Relaxed crystal structures

TbMgRhIn3 (Pmma), relaxed in r2SCAN+rVV10:
{"group": "Pmma", "cell": {"a": 8.309, "b": 4.244, "c": 7.267}, "sites": [["Tb", "2e", 0.25, 0, 0.3983], ["Mg", "2a", 0, 0, 0], ["Rh", "2e", 0.25, 0, 0.7919], ["In", "2f", 0.25, 0.5, 0.0587], ["In", "4j", 0.0552, 0.5, 0.6907]]}

Tb3Mg2B4 (P-3m1), relaxed in r2SCAN+rVV10:
{"group": "P-3m1", "cell": {"a": 3.291, "c": 16.108}, "sites": [["Tb", "1a", 0, 0, 0], ["Tb", "2c", 0, 0, 0.2368], ["B", "2d", "1/3", "2/3", 0.1223], ["B", "2d", "1/3", "2/3", 0.8783], ["Mg", "2d", "1/3", "2/3", 0.4203]]}

Na2Tb3Mg2B4 (P-3m1), relaxed in r2SCAN+rVV10:
{"group": "P-3m1", "cell": {"a": 3.308, "c": 22.565}, "sites": [["Tb", "1a", 0, 0, 0], ["Tb", "2c", 0, 0, 0.1688], ["B", "2d", "1/3", "2/3", 0.087], ["B", "2d", "1/3", "2/3", 0.9133], ["Mg", "2d", "1/3", "2/3", 0.3001], ["Na", "2d", "1/3", "2/3", 0.5711]]}

Na2Tb3Mg2Zr2B8 (P-3m1), relaxed in r2SCAN+rVV10:
{"group": "P-3m1", "cell": {"a": 3.232, "c": 29.79}, "sites": [["Tb", "1a", 0, 0, 0], ["Zr", "2c", 0, 0, 0.1253], ["Tb", "2c", 0, 0, 0.2476], ["B", "2d", "1/3", "2/3", 0.0665], ["B", "2d", "1/3", "2/3", 0.9335], ["B", "2d", "1/3", "2/3", 0.184], ["B", "2d", "1/3", "2/3", 0.8162], ["Mg", "2d", "1/3", "2/3", 0.3483], ["Na", "2d", "1/3", "2/3", 0.554]]}

Na2Tb3Mg2Zr2B8 (P-3m1), relaxed in r2SCAN:
{"group": "P-3m1", "cell": {"a": 3.238, "c": 29.877}, "sites": [["Tb", "1a", 0, 0, 0], ["Zr", "2c", 0, 0, 0.1252], ["Tb", "2c", 0, 0, 0.2472], ["B", "2d", "1/3", "2/3", 0.0664], ["B", "2d", "1/3", "2/3", 0.9336], ["B", "2d", "1/3", "2/3", 0.1837], ["B", "2d", "1/3", "2/3", 0.8164], ["Mg", "2d", "1/3", "2/3", 0.3481], ["Na", "2d", "1/3", "2/3", 0.5541]]}

NaTbMgZr2B5 (P-3m1), relaxed in r2SCAN+rVV10:
{"group": "P-3m1", "cell": {"a": 3.199, "c": 32.974}, "sites": [["B", "2d", "1/3", "2/3", 0], ["Zr", "2c", 0, 0, 0.0532], ["B", "2d", "1/3", "2/3", 0.1069], ["B", "2d", "1/3", "2/3", 0.8931], ["Zr", "2c", 0, 0, 0.1605], ["B", "2d", "1/3", "2/3", 0.2137], ["B", "2d", "1/3", "2/3", 0.7864], ["Tb", "2c", 0, 0, 0.2715], ["Mg", "2d", "1/3", "2/3", 0.3629], ["Na", "2d", "1/3", "2/3", 0.5487]]}

NaTbMgHf2B5 (P-3m1), relaxed in r2SCAN+rVV10:
{"group": "P-3m1", "cell": {"a": 3.174, "c": 32.677}, "sites": [["B", "2d", "1/3", "2/3", 0], ["Hf", "2c", 0, 0, 0.0526], ["B", "2d", "1/3", "2/3", 0.1056], ["B", "2d", "1/3", "2/3", 0.8944], ["Hf", "2c", 0, 0, 0.1585], ["B", "2d", "1/3", "2/3", 0.211], ["B", "2d", "1/3", "2/3", 0.7891], ["Tb", "2c", 0, 0, 0.2696], ["Mg", "2d", "1/3", "2/3", 0.3616], ["Na", "2d", "1/3", "2/3", 0.5491]]}

TbZrB4 (P6/mmm), relaxed in r2SCAN+rVV10:
{"group": "P6/mmm", "cell": {"a": 3.215, "c": 7.468}, "sites": [["Tb", "1a", 0, 0, 0], ["Zr", "1b", 0, 0, 0.5], ["B", "4h", "1/3", "2/3", 0.2661]]}

NaTb2Mg2Zr4B10 (P-3m1), relaxed in r2SCAN+rVV10:
{"group": "P-3m1", "cell": {"a": 3.194, "c": 29.779}, "sites": [["B", "2d", "1/3", "2/3", 0], ["Zr", "2c", 0, 0, 0.0591], ["B", "2d", "1/3", "2/3", 0.1185], ["B", "2d", "1/3", "2/3", 0.8815], ["Zr", "2c", 0, 0, 0.1778], ["B", "2d", "1/3", "2/3", 0.2369], ["B", "2d", "1/3", "2/3", 0.7632], ["Tb", "2c", 0, 0, 0.3007], ["Mg", "2d", "1/3", "2/3", 0.4017], ["Na", "1b", 0, 0, 0.5]]}

NaTb2Mg2Nb3B12 (P-6m2), relaxed in r2SCAN+rVV10:
{"group": "P-6m2", "cell": {"a": 3.119, "c": 27.337}, "sites": [["Nb", "1a", 0, 0, 0], ["B", "2h", "1/3", "2/3", 0.0609], ["B", "2i", "2/3", "1/3", 0.0609], ["Tb", "2g", 0, 0, 0.1342], ["B", "2h", "1/3", "2/3", 0.2073], ["B", "2i", "2/3", "1/3", 0.2073], ["Nb", "2g", 0, 0, 0.2683], ["B", "2h", "1/3", "2/3", 0.33], ["B", "2i", "2/3", "1/3", 0.3299], ["Mg", "2g", 0, 0, 0.3946], ["Na", "1d", "1/3", "2/3", 0.5]]}

NaTbMgZr2B5 (P-3), relaxed in r2SCAN+rVV10:
{"group": "P-3", "cell": {"a": 6.372, "c": 36.185}, "sites": [["B", "2d", "1/3", "2/3", 0], ["B", "6g", 0.1667, 0.8333, 0], ["Zr", "2c", 0, 0, 0.0486], ["Zr", "6g", 0.5, 0.5, 0.0487], ["B", "2d", "1/3", "2/3", 0.0976], ["B", "2d", "1/3", "2/3", 0.9024], ["B", "6g", 0.1667, 0.8334, 0.0976], ["B", "6g", 0.1666, 0.8333, 0.9024], ["Zr", "2c", 0, 0, 0.1465], ["Zr", "6g", 0.5, 0.5001, 0.1465], ["B", "2d", "1/3", "2/3", 0.1951], ["B", "2d", "1/3", "2/3", 0.8048], ["B", "6g", 0.1666, 0.8331, 0.1952], ["B", "6g", 0.1668, 0.8335, 0.8049], ["Tb", "2c", 0, 0, 0.2478], ["Tb", "6g", 0.5017, 0.5013, 0.248], ["Mg", "2d", "1/3", "2/3", 0.6665], ["Mg", "6g", 0.1568, 0.8239, 0.3313], ["Na", "6g", 0.3387, 0.0095, 0.4149], ["Na", "2d", "1/3", "2/3", 0.4991]]}

NaTbMgZr2B5 (R-3m), relaxed in r2SCAN+rVV10:
{"group": "R-3m", "cell": {"a": 3.2, "c": 98.83}, "sites": [["Zr", "6c", 0, 0, 0.0178], ["Zr", "6c", 0, 0, 0.0535], ["Tb", "6c", 0, 0, 0.0905], ["Na", "6c", 0, 0, 0.1504], ["Mg", "6c", 0, 0, 0.2125], ["B", "6c", 0, 0, 0.262], ["B", "6c", 0, 0, 0.2977], ["B", "6c", 0, 0, 0.3333], ["B", "6c", 0, 0, 0.369], ["B", "6c", 0, 0, 0.4046]]}
